Relaxed structures: P63/mmc Ru(0001) on P42/mnm TiO2(101)

4 cells of Ru(0001) on 1 of TiO2(101), with [1-100] along [010]; the film is strained by +1.1% and −1.9% in the plane and +0.4% along its normal. The learned potential PET-MAD placed the film on the substrate, for up to three pairs of terminations. DFT then relaxed up to 6 Å on each side of the interface, with the rest of the substrate held and the rest of the film rigid, and the same atoms of each slab alone.

The interface (O32Ru24Ti16), relaxed in r2SCAN+rVV10:
72
Lattice="4.5875 0 0 0 5.4581 0 0 0 44.8" pbc="T T F"
O 0.961 1.795 6.717
O 1.33 4.523 6.718
Ti 0.228 0.342 7.522
Ti 2.066 3.07 7.522
O 3.197 1.435 8.162
O 3.683 4.165 8.163
O 0.923 0.213 9.195
O 1.37 2.943 9.195
Ti 2.401 1.361 9.875
Ti 4.48 4.089 9.873
O 3.674 2.569 10.664
O 3.206 5.298 10.664
O 1.404 1.347 11.632
O 0.891 4.076 11.634
Ti 0 2.554 12.401
Ti 2.294 5.283 12.401
O 3.689 0.998 13.157
O 3.192 3.727 13.157
O 0.898 2.507 14.13
O 1.396 5.237 14.13
Ti 0 0.952 14.886
Ti 2.294 3.681 14.886
O 3.192 2.125 15.642
O 3.689 4.854 15.642
O 0.898 0.905 16.616
O 1.396 3.634 16.616
Ti 2.294 2.078 17.372
Ti 0 4.807 17.372
O 3.192 0.522 18.128
O 3.689 3.251 18.128
O 1.396 2.032 19.101
O 0.898 4.761 19.101
Ti 2.294 0.476 19.858
Ti 0 3.205 19.858
O 3.69 1.643 20.608
O 3.186 4.374 20.61
O 1.395 0.426 21.586
O 0.891 3.155 21.587
Ti 0.008 1.583 22.34
Ti 2.275 4.327 22.337
O 3.692 0.024 23.079
O 3.179 2.753 23.07
O 0.891 1.562 24.067
O 1.393 4.291 24.071
Ti 2.314 2.603 24.757
Ti 4.565 5.332 24.8
O 3.263 1.171 25.465
O 3.608 3.891 25.468
Ru 3.421 1.196 27.482
Ru 1.13 2.556 27.52
Ru 3.425 3.923 27.488
Ru 1.134 5.317 27.518
Ru 1.874 1.204 29.565
Ru 4.175 2.563 29.568
Ru 1.873 3.919 29.57
Ru 4.19 5.288 29.55
Ru 3.426 1.187 31.68
Ru 1.126 2.558 31.688
Ru 3.424 3.931 31.688
Ru 1.127 5.287 31.696
Ru 1.862 1.193 33.844
Ru 4.156 2.557 33.844
Ru 1.862 3.922 33.844
Ru 4.156 5.286 33.844
Ru 3.404 1.194 35.998
Ru 1.11 2.558 35.998
Ru 3.404 3.923 35.998
Ru 1.11 5.287 35.998
Ru 1.858 1.194 38.057
Ru 4.152 2.558 38.057
Ru 1.858 3.923 38.057
Ru 4.152 5.287 38.057

The strained slab of P63/mmc Ru(0001) alone (Ru24), relaxed in r2SCAN+rVV10:
24
Lattice="4.5875 0 0 0 5.4581 0 0 0 24" pbc="T T F"
Ru 3.43 1.09 6.731
Ru 1.136 2.454 6.731
Ru 3.43 3.819 6.731
Ru 1.136 5.183 6.731
Ru 1.88 1.09 8.784
Ru 4.174 2.454 8.784
Ru 1.88 3.819 8.784
Ru 4.174 5.183 8.784
Ru 3.431 1.09 10.914
Ru 1.138 2.454 10.914
Ru 3.431 3.819 10.914
Ru 1.138 5.184 10.914
Ru 1.884 1.09 13.06
Ru 4.178 2.454 13.06
Ru 1.884 3.819 13.06
Ru 4.178 5.184 13.06
Ru 3.425 1.091 15.215
Ru 1.132 2.455 15.215
Ru 3.425 3.82 15.215
Ru 1.132 5.184 15.215
Ru 1.88 1.091 17.273
Ru 4.173 2.455 17.273
Ru 1.88 3.82 17.273
Ru 4.173 5.184 17.273
